Relaxed structures from a DFT study of these cases:
- the reaction C4H11OSi* + H* → C4H12OSi at a full inhibitor layer of butylsilane (bound by SiH3(nBu) + H* → SiC4H11* + H2; 2.7 per nm²) on amorphous Al2O3 with 7.2 OH per nm²
- the reaction C4H11Si* + H* → C4H10 + H2Si* at a full inhibitor layer of butylsilane (bound by SiH3(nBu) + H* → SiC4H11* + H2; 2.7 per nm²) on amorphous Al2O3 with 7.2 OH per nm²

They can include metastable forms and reference structures, such as a clean host or a free molecule. Learned potentials proposed many of the starting structures, and made any amorphous part.

A slab (Al36C12H44O61Si3), relaxed in r2SCAN+rVV10 with the first 52 atoms held:
156
Lattice="10.3634 0 0 -0.0736 10.699 0 0 0 32.5" pbc="T T F"
H 0.559 4.656 6
H 9.607 0.713 6.199
H 5.632 10.403 6.731
O 0.467 5.129 6.829
O 9.748 10.666 6.761
H 9.216 6.821 7.071
O 5.081 10.394 7.52
H 5.85 3.325 7.611
H 1.074 0.032 7.696
O 8.667 6.339 7.703
O 9.895 2.857 7.856
O 7.309 9.059 7.923
O 7.394 1.112 8.008
O 5.21 2.731 8.013
O 2.407 3.369 8.13
Al 9.449 4.684 8.081
Al 1.776 5.05 8.104
O 2.843 6.349 8.106
Al 8.641 10.293 8.097
O 1.708 0.529 8.281
Al 1.059 2.227 8.485
Al 5.694 1.061 8.626
O 7.882 4.029 8.639
O 9.609 8.793 8.656
Al 8.473 2.212 8.85
Al 5.698 9.097 8.78
Al 8.071 7.672 8.858
O 3.776 9.044 9.201
Al 3.864 3.176 9.336
O 0.419 4.942 9.326
O 9.387 0.712 9.424
Al 3.141 7.388 9.432
O 4.031 1.361 9.509
O 6.329 7.542 9.528
Al 2.936 10.63 9.5
O 5.972 10.427 9.972
Al 6.879 4.149 10.114
O 0.801 2.328 10.245
O 5.134 4.168 10.174
Al 10.305 8.272 10.16
O 1.593 7.613 10.329
O 9.011 7.104 10.36
O 7.605 2.534 10.503
O 2.728 4.054 10.619
Al 0.226 0.58 10.739
O 4.096 6.629 10.674
Al 0.954 4.024 10.781
O 1.936 10.629 10.955
O 7.274 5.504 11.122
Al 5.875 6.843 11.183
O 9.971 9.604 11.252
Al 4.009 4.947 11.604
Al 5.895 10.12 11.64
Al 8.887 5.933 11.701
O 10.051 4.548 11.951
Al 8.017 1.819 12.09
Al 1.988 7.271 12.085
O 9.743 1.325 12.206
O 6.377 8.447 12.191
O 4.392 10.526 12.486
O 6.887 0.557 12.58
O 2.471 5.651 12.565
O 5.237 5.97 12.621
O 0.267 7.434 12.675
Al 2.556 10.392 12.701
O 4.515 3.567 12.763
Al 10.083 9.134 12.899
O 2.736 8.528 13.073
O 7.636 3.124 13.187
O 2.296 1.436 13.29
O 8.604 5.926 13.514
O 0.879 10.219 13.539
Al 0.4 1.198 13.704
Al 3.479 2.591 13.812
Al 6.009 3.333 13.779
Al 9.663 4.363 13.806
Al 7.055 8.505 13.874
Al 5.324 0.243 14.029
O 8.805 8.629 13.968
O 0.286 2.908 14.335
Al 2.26 5.368 14.312
Al 5.128 6.141 14.325
O 5.055 1.916 14.496
O 0.539 5.509 14.527
Al 9.963 7.042 14.456
H 1.237 3.255 14.638
O 2.601 3.74 14.769
O 6.488 7.145 14.815
O 6.575 9.986 14.785
O 9.373 0.905 14.89
O 6.042 4.711 14.914
O 3.493 6.573 14.865
Al 2.826 8.337 14.949
O 3.779 10.059 14.868
Al 7.638 5.62 15.111
O 0.983 8.033 15.206
O 8.661 4.137 15.359
Al 8.009 10.665 15.642
Al 9.179 2.5 15.825
H 3.614 10.394 15.762
O 8.862 6.749 15.935
H 0.889 8.177 16.159
O 7.61 1.588 16.343
H 8.533 7.589 16.304
H 1.979 1.203 16.39
O 2.965 8.494 16.706
O 8.439 9.487 16.82
H 6.971 1.843 17.011
O 10.247 2.433 17.17
H 3.225 3.533 17.17
H 1.019 4.857 17.278
H 4.669 5.957 17.317
H 5.869 3.683 17.446
H 6.051 8.078 17.358
Si 1.385 1.962 17.556
H 7.191 5.836 17.567
C 2.49 3.424 17.973
Si 3.828 8.837 18.02
H 4.268 10.28 17.959
C 1.687 4.72 18.138
H 2.357 5.588 18.147
C 5.189 6.293 18.224
C 5.382 7.811 18.187
H 0.156 9.188 18.267
Si 9.036 9.365 18.34
C 6.344 4.018 18.374
C 6.503 5.532 18.37
H 7.317 3.527 18.481
H 9.661 6.019 18.643
H 1.335 0.986 18.68
H 8.959 1.047 18.819
H 3.05 3.211 18.891
H 8.47 8.121 18.919
H 4.529 6.017 19.056
H 5.898 8.14 19.099
H 5.713 3.694 19.205
H 2.987 8.685 19.241
H 7.008 5.857 19.285
C 8.686 0.151 19.389
H 0.22 3.829 19.433
C 0.847 4.728 19.411
H 7.595 0.177 19.514
C -0.033 5.963 19.505
H 0.571 6.875 19.508
H 1.511 4.665 20.281
H 9.717 5.964 20.409
H 0.094 0.251 20.619
C 9.373 0.182 20.761
H 9.356 8.76 21.152
H 9.08 1.093 21.296
C 8.988 9.672 21.637
H 7.901 9.552 21.717
C 9.601 9.789 23.025
H 0.324 9.884 22.964
H 9.222 10.672 23.546
H 9.377 8.917 23.641

A slab (Al36C12H44O61Si3), relaxed in r2SCAN+rVV10 with the first 52 atoms held:
156
Lattice="10.3634 0 0 -0.0736 10.699 0 0 0 32.5" pbc="T T F"
H 0.559 4.656 6
H 9.607 0.713 6.199
H 5.632 10.403 6.731
O 0.467 5.129 6.829
O 9.748 10.666 6.761
H 9.216 6.821 7.071
O 5.081 10.394 7.52
H 5.85 3.325 7.611
H 1.074 0.032 7.696
O 8.667 6.339 7.703
O 9.895 2.857 7.856
O 7.309 9.059 7.923
O 7.394 1.112 8.008
O 5.21 2.731 8.013
O 2.407 3.369 8.13
Al 9.449 4.684 8.081
Al 1.776 5.05 8.104
O 2.843 6.349 8.106
Al 8.641 10.293 8.097
O 1.708 0.529 8.281
Al 1.059 2.227 8.485
Al 5.694 1.061 8.626
O 7.882 4.029 8.639
O 9.609 8.793 8.656
Al 8.473 2.212 8.85
Al 5.698 9.097 8.78
Al 8.071 7.672 8.858
O 3.776 9.044 9.201
Al 3.864 3.176 9.336
O 0.419 4.942 9.326
O 9.387 0.712 9.424
Al 3.141 7.388 9.432
O 4.031 1.361 9.509
O 6.329 7.542 9.528
Al 2.936 10.63 9.5
O 5.972 10.427 9.972
Al 6.879 4.149 10.114
O 0.801 2.328 10.245
O 5.134 4.168 10.174
Al 10.305 8.272 10.16
O 1.593 7.613 10.329
O 9.011 7.104 10.36
O 7.605 2.534 10.503
O 2.728 4.054 10.619
Al 0.226 0.58 10.739
O 4.096 6.629 10.674
Al 0.954 4.024 10.781
O 1.936 10.629 10.955
O 7.274 5.504 11.122
Al 5.875 6.843 11.183
O 9.971 9.604 11.252
Al 4.009 4.947 11.604
Al 5.89 10.124 11.642
Al 8.887 5.931 11.7
O 10.054 4.55 11.951
Al 8.02 1.816 12.09
Al 1.994 7.274 12.088
O 9.747 1.322 12.216
O 6.379 8.453 12.191
O 4.39 10.53 12.502
O 6.893 0.551 12.577
O 2.471 5.65 12.563
O 5.237 5.969 12.614
O 0.278 7.441 12.683
Al 2.552 10.396 12.694
O 4.511 3.568 12.765
Al 10.089 9.138 12.899
O 2.74 8.536 13.075
O 7.635 3.121 13.182
O 2.304 1.433 13.299
O 8.616 5.933 13.51
O 0.882 10.222 13.544
Al 0.405 1.202 13.722
Al 3.486 2.588 13.824
Al 6.011 3.334 13.773
Al 9.673 4.37 13.808
Al 7.069 8.52 13.871
Al 5.335 0.237 14.044
O 8.82 8.634 13.979
O 0.294 2.916 14.334
Al 2.267 5.357 14.309
Al 5.137 6.145 14.315
O 5.066 1.914 14.491
O 0.548 5.515 14.533
Al 9.976 7.048 14.459
H 1.238 3.254 14.652
O 2.617 3.738 14.79
O 6.5 7.151 14.789
O 6.606 10 14.795
O 9.381 0.921 14.921
O 6.05 4.716 14.9
O 3.498 6.567 14.853
O 3.849 10.006 14.909
Al 2.857 8.334 14.95
Al 7.641 5.628 15.1
O 1.009 8.039 15.222
O 8.658 4.144 15.347
Al 8.026 10.669 15.675
Al 9.169 2.522 15.849
O 8.859 6.753 15.935
H 3.811 10.182 15.863
H 1.749 1.11 16.219
H 0.884 8.191 16.17
H 8.535 7.601 16.289
O 7.621 1.589 16.391
O 3.093 8.481 16.72
H 4.921 5.922 16.919
O 8.447 9.476 16.851
H 4.664 1.472 17.046
H 7.044 1.771 17.135
O 10.24 2.531 17.197
H 3.017 3.461 17.364
H 5.846 7.34 17.394
Si 1.263 1.756 17.496
H 3.587 0.26 17.739
H 6.401 4.224 17.712
C 5.092 6.624 17.744
C 4.353 1.006 17.992
H 7.562 5.513 18.008
Si 3.456 7.511 17.969
H 5.879 10.224 17.987
H 2.41 6.455 18.146
H 10.237 7.452 18.128
C 2.609 2.858 18.184
H 0.815 8.944 18.234
H 1.055 0.633 18.456
C 6.784 4.903 18.488
Si 8.764 9.34 18.454
C 5.522 0.284 18.648
C -0.013 8.387 18.694
H 6.318 0.978 18.942
C 3.726 2.075 18.884
H 2.141 3.563 18.88
C 5.639 5.818 18.923
H 7.663 8.563 19.1
H 8.787 10.691 19.076
H 4.512 2.76 19.224
H 3.481 8.32 19.224
H 8.218 3.458 19.254
H 4.844 5.206 19.369
C 7.414 4.102 19.619
H 5.13 10.47 19.558
H 5.989 6.493 19.712
H 3.332 1.59 19.784
H 6.672 3.475 20.12
H 1.142 7.314 20.17
C 0.339 8.06 20.151
H 7.842 4.767 20.373
H 1.617 9.758 20.433
H 9.843 7.59 20.645
C 0.784 9.275 20.956
H -0.021 10.017 20.99
H 2.046 8.206 22.353
C 1.208 8.907 22.371
H 0.39 8.429 22.914
H 1.519 9.785 22.94

A slab (Al36C8H32O60Si2), relaxed in r2SCAN+rVV10 with the first 52 atoms held:
138
Lattice="10.3634 0 0 -0.0736 10.699 0 0 0 32.5" pbc="T T F"
H 0.559 4.656 6
H 9.607 0.713 6.199
H 5.632 10.403 6.731
O 0.467 5.129 6.829
O 9.748 10.666 6.761
H 9.216 6.821 7.071
O 5.081 10.394 7.52
H 5.85 3.325 7.611
H 1.074 0.032 7.696
O 8.667 6.339 7.703
O 9.895 2.857 7.856
O 7.309 9.059 7.923
O 7.394 1.112 8.008
O 5.21 2.731 8.013
O 2.407 3.369 8.13
Al 9.449 4.684 8.081
Al 1.776 5.05 8.104
O 2.843 6.349 8.106
Al 8.641 10.293 8.097
O 1.708 0.529 8.281
Al 1.059 2.227 8.485
Al 5.694 1.061 8.626
O 7.882 4.029 8.639
O 9.609 8.793 8.656
Al 8.473 2.212 8.85
Al 5.698 9.097 8.78
Al 8.071 7.672 8.858
O 3.776 9.044 9.201
Al 3.864 3.176 9.336
O 0.419 4.942 9.326
O 9.387 0.712 9.424
Al 3.141 7.388 9.432
O 4.031 1.361 9.509
O 6.329 7.542 9.528
Al 2.936 10.63 9.5
O 5.972 10.427 9.972
Al 6.879 4.149 10.114
O 0.801 2.328 10.245
O 5.134 4.168 10.174
Al 10.305 8.272 10.16
O 1.593 7.613 10.329
O 9.011 7.104 10.36
O 7.605 2.534 10.503
O 2.728 4.054 10.619
Al 0.226 0.58 10.739
O 4.096 6.629 10.674
Al 0.954 4.024 10.781
O 1.936 10.629 10.955
O 7.274 5.504 11.122
Al 5.875 6.843 11.183
O 9.971 9.604 11.252
Al 4.009 4.947 11.604
Al 8.882 5.932 11.695
Al 5.952 10.144 11.685
O 10.086 4.579 11.97
Al 1.965 7.245 12.045
Al 8.083 1.765 12.063
O 9.847 1.378 12.212
O 6.342 8.409 12.192
O 7.323 0.269 12.405
O 2.481 5.655 12.592
O 5.222 5.957 12.618
O 4.465 10.568 12.632
O 0.288 7.474 12.714
Al 2.58 10.42 12.658
O 4.506 3.546 12.799
O 2.765 8.545 12.902
Al 10.065 9.176 12.895
O 7.557 2.977 13.203
O 2.314 1.432 13.31
O 8.656 5.955 13.504
O 0.905 10.21 13.56
Al 0.445 1.219 13.721
Al 5.982 3.253 13.831
Al 9.772 4.439 13.83
Al 7.06 8.569 13.842
Al 3.482 2.582 13.86
O 8.831 8.663 14.021
O 0.339 2.952 14.337
Al 2.311 5.376 14.339
Al 5.159 6.157 14.315
Al 5.016 0.056 14.393
Al 9.997 7.108 14.497
O 4.994 1.84 14.568
O 0.604 5.597 14.586
H 1.269 3.27 14.691
Al 2.85 8.354 14.68
O 2.652 3.766 14.832
O 6.522 7.164 14.773
O 6.546 10.029 14.785
O 9.406 0.941 14.897
O 6.057 4.714 14.905
O 3.508 6.649 14.887
Al 7.656 5.639 15.049
O 3.707 9.765 15.125
O 8.686 4.166 15.292
O 1.112 8.108 15.294
Al 8.077 0.01 15.603
H 0.804 8.914 15.732
Al 9.164 2.538 15.804
O 8.861 6.757 15.937
H 1.759 1.22 16.15
O 7.602 1.629 16.318
H 8.513 7.595 16.288
O 8.497 9.547 16.79
H 7.007 1.804 17.049
H 4.781 1.771 17.151
O 10.212 2.554 17.172
H 3.7 0.448 17.479
Si 1.235 1.775 17.453
H 2.951 3.526 17.527
H 5.926 10.372 17.896
C 4.394 1.143 17.965
H 10.274 7.472 18.082
H 0.87 8.94 18.119
H 1.025 0.58 18.32
C 2.529 2.844 18.274
Si 8.817 9.375 18.389
C 5.514 0.341 18.613
C 0.045 8.419 18.619
C 3.64 2.032 18.949
H 2.01 3.469 19.009
H 7.724 8.574 19.015
H 8.906 0.007 19.054
H 6.28 0.987 19.056
H 4.35 2.7 19.45
H 5.055 10.411 19.418
H 3.209 1.401 19.736
H 1.16 7.33 20.119
C 0.429 8.145 20.08
H 1.892 9.706 20.229
H 9.919 7.786 20.639
C 1.017 9.36 20.791
H 0.301 10.188 20.767
C 1.413 9.059 22.229
H 2.152 8.255 22.271
H 1.844 9.933 22.719
H 0.548 8.741 22.816

A molecule (C4H12OSi), relaxed in r2SCAN+rVV10:
18
C4H12OSi
O -2.113 2.609 -1.749
H -2.769 3.303 -1.686
Si -1.656 1.843 -0.361
H -1.096 2.815 0.62
H -2.825 1.186 0.291
C 1.697 -2.065 1.166
C 1.2 -1.257 -0.024
C 0.139 -0.231 0.362
C -0.377 0.581 -0.83
H 2.459 -2.788 0.872
H 0.878 -2.616 1.635
H 2.132 -1.414 1.928
H 0.786 -1.928 -0.784
H 2.039 -0.739 -0.5
H 0.556 0.442 1.119
H -0.696 -0.75 0.848
H 0.455 1.096 -1.323
H -0.808 -0.088 -1.583

A slab (Al36C8H34O61Si3), relaxed in r2SCAN+rVV10 with the first 52 atoms held:
142
Lattice="10.3634 0 0 -0.0736 10.699 0 0 0 32.5" pbc="T T F"
H 0.559 4.656 6
H 9.607 0.713 6.199
H 5.632 10.403 6.731
O 0.467 5.129 6.829
O 9.748 10.666 6.761
H 9.216 6.821 7.071
O 5.081 10.394 7.52
H 5.85 3.325 7.611
H 1.074 0.032 7.696
O 8.667 6.339 7.703
O 9.895 2.857 7.856
O 7.309 9.059 7.923
O 7.394 1.112 8.008
O 5.21 2.731 8.013
O 2.407 3.369 8.13
Al 9.449 4.684 8.081
Al 1.776 5.05 8.104
O 2.843 6.349 8.106
Al 8.641 10.293 8.097
O 1.708 0.529 8.281
Al 1.059 2.227 8.485
Al 5.694 1.061 8.626
O 7.882 4.029 8.639
O 9.609 8.793 8.656
Al 8.473 2.212 8.85
Al 5.698 9.097 8.78
Al 8.071 7.672 8.858
O 3.776 9.044 9.201
Al 3.864 3.176 9.336
O 0.419 4.942 9.326
O 9.387 0.712 9.424
Al 3.141 7.388 9.432
O 4.031 1.361 9.509
O 6.329 7.542 9.528
Al 2.936 10.63 9.5
O 5.972 10.427 9.972
Al 6.879 4.149 10.114
O 0.801 2.328 10.245
O 5.134 4.168 10.174
Al 10.305 8.272 10.16
O 1.593 7.613 10.329
O 9.011 7.104 10.36
O 7.605 2.534 10.503
O 2.728 4.054 10.619
Al 0.226 0.58 10.739
O 4.096 6.629 10.674
Al 0.954 4.024 10.781
O 1.936 10.629 10.955
O 7.274 5.504 11.122
Al 5.875 6.843 11.183
O 9.971 9.604 11.252
Al 4.009 4.947 11.604
Al 5.89 10.121 11.64
Al 8.889 5.931 11.694
O 10.044 4.54 11.94
Al 8.02 1.818 12.086
Al 1.994 7.264 12.083
O 9.745 1.317 12.217
O 6.379 8.452 12.193
O 4.394 10.537 12.489
O 6.882 0.564 12.575
O 2.477 5.649 12.576
O 5.232 5.978 12.623
O 0.276 7.424 12.663
Al 2.565 10.4 12.695
O 4.514 3.569 12.759
Al 10.094 9.122 12.897
O 2.736 8.533 13.079
O 7.646 3.137 13.168
O 2.309 1.421 13.326
O 8.597 5.925 13.498
O 0.885 10.209 13.55
Al 0.401 1.192 13.721
Al 3.498 2.586 13.83
Al 6.017 3.348 13.768
Al 9.645 4.339 13.789
Al 7.071 8.51 13.876
Al 5.37 0.257 14.028
O 8.823 8.6 13.963
O 0.288 2.903 14.338
Al 2.247 5.343 14.324
Al 5.117 6.149 14.329
Al 9.949 7.015 14.442
O 5.093 1.933 14.486
O 0.522 5.483 14.506
H 1.236 3.246 14.657
O 2.608 3.724 14.783
O 6.479 7.154 14.807
O 6.642 10.002 14.781
O 9.397 0.916 14.935
O 6.036 4.721 14.907
O 3.478 6.565 14.884
Al 2.795 8.289 14.922
O 3.93 10.095 14.94
Al 7.626 5.621 15.084
O 0.982 7.966 15.204
O 8.636 4.132 15.328
Al 8.033 10.669 15.687
Al 9.189 2.52 15.844
O 8.838 6.724 15.929
H 0.884 8.066 16.167
H 8.53 7.558 16.327
O 7.636 1.583 16.401
Si 3.714 10.112 16.6
O 2.965 8.693 16.666
O 8.538 9.501 16.857
H 2.969 0.588 16.998
H 7.052 1.799 17.129
O 10.212 2.632 17.21
H 5.031 10.183 17.293
H 0.48 10.504 17.303
H 1.416 4.658 17.497
H 0.108 8.171 17.764
Si 9.853 9.535 17.839
H 7.672 4.126 17.935
Si 0.44 3.772 18.201
H 9.407 5.773 18.326
C 9.442 4.856 18.923
C 8.037 4.238 18.964
H 8.532 2.149 19.099
H 1.816 9.561 19.223
H 1.188 3.097 19.301
H 7.343 4.936 19.449
H 6.9 2.54 19.637
C 9.471 9.954 19.617
H 8.578 10.588 19.638
C 7.943 2.881 19.663
H 0.543 0.919 19.765
H 9.751 5.165 19.928
H 9.212 9.042 20.166
H 3.021 0.825 20.29
C 1.578 9.848 20.255
C 0.292 10.669 20.281
H 1.422 8.907 20.796
H 3.672 10.003 20.826
C 2.76 10.603 20.847
C 8.425 2.898 21.109
H 9.491 3.127 21.166
H 0.123 0.225 21.319
H 8.274 1.927 21.584
H 7.887 3.646 21.697
H 2.641 0.182 21.886
